Relaxed structures: KLuO2

One point defect at a time was put into KLuO2: Lu vacancy; K interstitial; H interstitial. The perfect cell has 32 atoms. Its lattice was held, and the atoms relaxed.

KLuO2 (P63/mmc), relaxed in PBEsol:
{"group": "P6_3/mmc", "cell": {"a": 3.354, "c": 12.291}, "sites": [["K", "2c", "1/3", "2/3", 0.25], ["Lu", "2a", 0, 0, 0], ["O", "4f", "1/3", "2/3", 0.5926]]}

A neutral Lu vacancy in KLuO2 (P63/mmc), 32-atom cell, spin-polarized, relaxed in PBEsol:
{"group": "P-3m1", "cell": {"a": 6.707, "c": 12.291}, "sites": [["K", "2d", "1/3", "2/3", 0.7417], ["K", "6i", 0.1635, 0.3269, 0.2438], ["Lu", "1b", 0, 0, 0.5], ["Lu", "3e", 0, 0.5, 0], ["Lu", "3f", 0, 0.5, 0.5], ["O", "2d", "1/3", "2/3", 0.0948], ["O", "2d", "1/3", "2/3", 0.4074], ["O", "6i", 0.1663, 0.3327, 0.5916], ["O", "6i", 0.187, 0.3739, 0.9009]]}

A neutral Lu vacancy in KLuO2 (P63/mmc), 32-atom cell, spin-polarized, relaxed in r2SCAN:
{"group": "P-3m1", "cell": {"a": 6.735, "c": 12.378}, "sites": [["K", "2d", "1/3", "2/3", 0.7385], ["K", "6i", 0.1644, 0.3287, 0.246], ["Lu", "1b", 0, 0, 0.5], ["Lu", "3e", 0, 0.5, 0], ["Lu", "3f", 0, 0.5, 0.5], ["O", "2d", "1/3", "2/3", 0.0937], ["O", "2d", "1/3", "2/3", 0.4076], ["O", "6i", 0.1664, 0.3328, 0.5914], ["O", "6i", 0.1871, 0.3741, 0.8997]]}

A neutral K interstitial in KLuO2 (P63/mmc), 32-atom cell, relaxed in PBEsol:
{"group": "P3m1", "cell": {"a": 6.707, "c": 12.291}, "sites": [["K", "1a", 0, 0, 0.7949], ["K", "1b", "1/3", "2/3", 0.7527], ["K", "1c", "2/3", "1/3", 0.2515], ["K", "3d", 0.1684, 0.3367, 0.2533], ["K", "3d", 0.4014, 0.2007, 0.7337], ["Lu", "1a", 0, 0, 0.0231], ["Lu", "1a", 0, 0, 0.5005], ["Lu", "3d", 0.0005, 0.5003, 0.0033], ["Lu", "3d", 0.0027, 0.5014, 0.4957], ["O", "1b", "1/3", "2/3", 0.0959], ["O", "1b", "1/3", "2/3", 0.4059], ["O", "1c", "2/3", "1/3", 0.5818], ["O", "1c", "2/3", "1/3", 0.9088], ["O", "3d", 0.1646, 0.3292, 0.9163], ["O", "3d", 0.1653, 0.3306, 0.5946], ["O", "3d", 0.3321, 0.1661, 0.4065], ["O", "3d", 0.3376, 0.1688, 0.1003]]}

A neutral K interstitial in KLuO2 (P63/mmc), 32-atom cell, relaxed in r2SCAN:
{"group": "P3m1", "cell": {"a": 6.735, "c": 12.378}, "sites": [["K", "1a", 0, 0, 0.7943], ["K", "1b", "1/3", "2/3", 0.7526], ["K", "1c", "2/3", "1/3", 0.2518], ["K", "3d", 0.1683, 0.3367, 0.2534], ["K", "3d", 0.4023, 0.2011, 0.7338], ["Lu", "1a", 0, 0, 0.0224], ["Lu", "1a", 0, 0, 0.5003], ["Lu", "3d", 0.0005, 0.5002, 0.0036], ["Lu", "3d", 0.0026, 0.5013, 0.4958], ["O", "1b", "1/3", "2/3", 0.0956], ["O", "1b", "1/3", "2/3", 0.4063], ["O", "1c", "2/3", "1/3", 0.5811], ["O", "1c", "2/3", "1/3", 0.91], ["O", "3d", 0.1646, 0.3292, 0.917], ["O", "3d", 0.1651, 0.3302, 0.5938], ["O", "3d", 0.332, 0.166, 0.4067], ["O", "3d", 0.337, 0.1685, 0.0999]]}

A neutral H interstitial in KLuO2 (P63/mmc), 32-atom cell, spin-polarized, relaxed in PBEsol:
{"group": "P3m1", "cell": {"a": 6.707, "c": 12.291}, "sites": [["H", "1a", 0, 0, 0.6714], ["K", "1a", 0, 0, 0.2508], ["K", "1c", "2/3", "1/3", 0.7514], ["K", "3d", 0.0024, 0.5012, 0.2498], ["K", "3d", 0.1789, 0.3578, 0.7611], ["Lu", "1b", "1/3", "2/3", 0.0071], ["Lu", "1b", "1/3", "2/3", 0.501], ["Lu", "3d", 0.3331, 0.1666, 0.0053], ["Lu", "3d", 0.3405, 0.1702, 0.4953], ["O", "1a", 0, 0, 0.5829], ["O", "1a", 0, 0, 0.9184], ["O", "1c", "2/3", "1/3", 0.099], ["O", "1c", "2/3", "1/3", 0.4034], ["O", "3d", 0.167, 0.3341, 0.4074], ["O", "3d", 0.1675, 0.335, 0.0986], ["O", "3d", 0.5004, 0.0008, 0.9141], ["O", "3d", 0.5018, 0.0036, 0.5899]]}

A neutral H interstitial in KLuO2 (P63/mmc), 32-atom cell, spin-polarized, relaxed in r2SCAN:
{"group": "P3m1", "cell": {"a": 6.735, "c": 12.378}, "sites": [["H", "1a", 0, 0, 0.6923], ["K", "1a", 0, 0, 0.251], ["K", "1c", "2/3", "1/3", 0.7508], ["K", "3d", 0.0009, 0.5004, 0.2505], ["K", "3d", 0.1791, 0.3583, 0.7583], ["Lu", "1b", "1/3", "2/3", 0.0067], ["Lu", "1b", "1/3", "2/3", 0.4997], ["Lu", "3d", 0.333, 0.1665, 0.004], ["Lu", "3d", 0.3375, 0.1687, 0.4968], ["O", "1a", 0, 0, 0.5803], ["O", "1a", 0, 0, 0.9169], ["O", "1c", "2/3", "1/3", 0.0964], ["O", "1c", "2/3", "1/3", 0.405], ["O", "3d", 0.0003, 0.5001, 0.9128], ["O", "3d", 0.1672, 0.3345, 0.0968], ["O", "3d", 0.1676, 0.3352, 0.4071], ["O", "3d", 0.501, 0.002, 0.5908]]}
